Relaxed structures from a DFT study of F on O's site next to F on O's site in HfZrO4 (Pc)

They can include metastable forms and reference structures, such as a clean host or a free molecule. Learned potentials proposed many of the starting structures, and made any amorphous part.

A periodic cell (F2Hf24O94Zr24, charge -2), relaxed in r2SCAN:
144
Lattice="-5.2808 -10.1022 5.078 -5.2348 5.0511 -10.1561 5.2962 -5.0511 -10.1561" pbc="T T T"
Zr -0.108 -1.187 -17.788
O -1.352 -4.886 -16.536
O -1.35 0.183 -16.536
O -0.678 -2.223 -16
O -3.278 -2.879 -15.912
Hf 0.22 -3.954 -15.375
Hf -2.412 -6.233 -15.246
Hf -2.35 -1.152 -15.212
O -3.792 -5.243 -13.983
O -1.155 -4.818 -14.02
O -3.8 -0.236 -13.963
O -1.217 0.247 -14.008
F 0.928 -2.672 -13.86
O -4.554 -7.919 -13.475
O -1.896 -7.189 -13.44
O -4.519 -2.894 -13.395
O -1.77 -2.199 -13.362
Zr -2.769 -8.876 -12.733
Zr -5.388 -6.229 -12.69
Zr -0.086 -6.157 -12.707
Zr -2.723 -3.858 -12.713
Zr -2.703 1.142 -12.718
Zr 0.073 -1.427 -12.382
Zr 2.32 -3.658 -12.306
O -1.393 -9.892 -11.451
O -4.011 -10.284 -11.435
O 1.314 -5.374 -11.365
O -3.995 -5.229 -11.419
O -1.384 -4.894 -11.429
O 3.925 -4.886 -11.427
O -3.999 -0.184 -11.433
O -1.355 0.172 -11.397
O -3.322 -7.909 -10.911
O -0.677 -7.253 -10.866
O -3.26 -2.86 -10.855
O -3.298 2.184 -10.859
O -5.906 -7.221 -10.806
O -5.918 -2.178 -10.847
O -0.604 -2.077 -10.5
Hf -2.469 -11.234 -10.282
Hf -2.427 -6.241 -10.163
Hf 2.852 -6.224 -10.177
Hf -5.039 -3.883 -10.172
Hf -5.057 1.177 -10.189
Hf -5.079 -8.95 -10.117
Hf 0.201 -8.924 -10.144
Hf 0.221 -3.908 -10.132
O 2.174 -3.221 -10.149
Hf -2.437 -1.145 -10.131
O -3.74 -10.284 -8.898
O -1.163 -10.041 -8.922
O 1.392 -5.374 -8.853
O -3.815 -5.254 -8.891
O -1.234 -4.88 -8.888
O 4.091 -4.886 -8.907
O -6.426 -4.848 -8.904
O -3.84 -0.192 -8.909
O -6.442 0.189 -8.918
O -1.211 0.233 -8.875
F -1.851 -12.444 -8.597
O -1.898 -7.271 -8.364
O -7.188 -2.167 -8.356
O -4.559 2.164 -8.382
O 0.678 -8 -8.284
O -4.541 -7.936 -8.331
O -7.184 -7.188 -8.306
O 3.35 -7.229 -8.349
O -4.557 -2.905 -8.341
O -2.001 -2.11 -8.247
O 0.601 -2.992 -8.122
Zr 2.467 -3.861 -7.702
Zr -5.406 -1.203 -7.67
Zr -2.757 1.192 -7.664
Zr -0.075 -11.255 -7.596
Zr -2.759 -8.94 -7.601
Zr 2.503 -8.894 -7.625
Zr -5.388 -6.225 -7.632
Zr -0.13 -6.225 -7.607
Zr -8.025 -3.876 -7.642
Zr -2.758 -3.865 -7.601
Zr -0.17 -1.204 -7.603
O -1.343 -9.903 -6.36
O -9.275 -5.244 -6.359
O -6.653 -4.839 -6.354
O -4.014 -0.222 -6.378
O 1.254 -10.304 -6.339
O 1.272 -5.26 -6.322
O -4.022 -5.216 -6.335
O -1.38 -4.871 -6.339
O -1.408 0.2 -6.346
O -4.009 -10.176 -6.246
O -0.79 -12.362 -5.918
O -3.347 2.212 -5.929
O -3.333 -7.866 -5.785
O -5.958 -7.21 -5.79
O -0.69 -7.23 -5.754
O 1.968 -2.882 -5.754
O -8.633 -2.842 -5.819
O -5.972 -2.185 -5.808
O -3.323 -2.852 -5.745
O -0.713 -2.178 -5.736
Hf 0.164 -14.01 -5.128
Hf -2.518 -11.336 -5.113
Hf -5.103 -8.895 -5.058
Hf 0.194 -8.923 -5.077
Hf -7.707 -6.214 -5.107
Hf -2.434 -6.215 -5.065
Hf 0.222 -3.866 -5.097
Hf -5.06 -3.85 -5.078
Hf -2.44 -1.123 -5.019
O -1.094 0.098 -3.877
O -3.874 -10.334 -3.787
O -1.207 -9.916 -3.841
O -9.097 -5.23 -3.837
O -3.829 -5.228 -3.806
O -6.463 -4.837 -3.831
O -1.19 -4.846 -3.816
O -3.874 -0.062 -3.801
O -4.556 -7.928 -3.255
O -7.195 -7.194 -3.294
O -4.57 -2.851 -3.252
O 0.716 -2.903 -3.267
O -1.93 -7.223 -3.246
O -1.964 -2.156 -3.223
O -1.932 -12.196 -3.117
Zr -2.786 -8.958 -2.554
Zr -5.416 -6.222 -2.558
Zr -0.144 -6.226 -2.554
Zr -0.145 -1.182 -2.569
Zr -2.787 -3.857 -2.525
O -4.044 -10.3 -1.256
O -1.393 -9.898 -1.263
O -4.059 -5.246 -1.256
O -1.408 -4.881 -1.28
O -5.996 -7.238 -0.765
O -3.334 -7.918 -0.723
O -3.329 -2.922 -0.654
O -0.722 -2.212 -0.733
Hf -2.441 -11.294 -0.007
Hf -5.104 -8.934 -0.02
Hf -2.46 -6.231 -0.023
O -3.798 -10.274 1.254
O -3.815 -5.249 1.269
O -4.599 -7.92 1.793
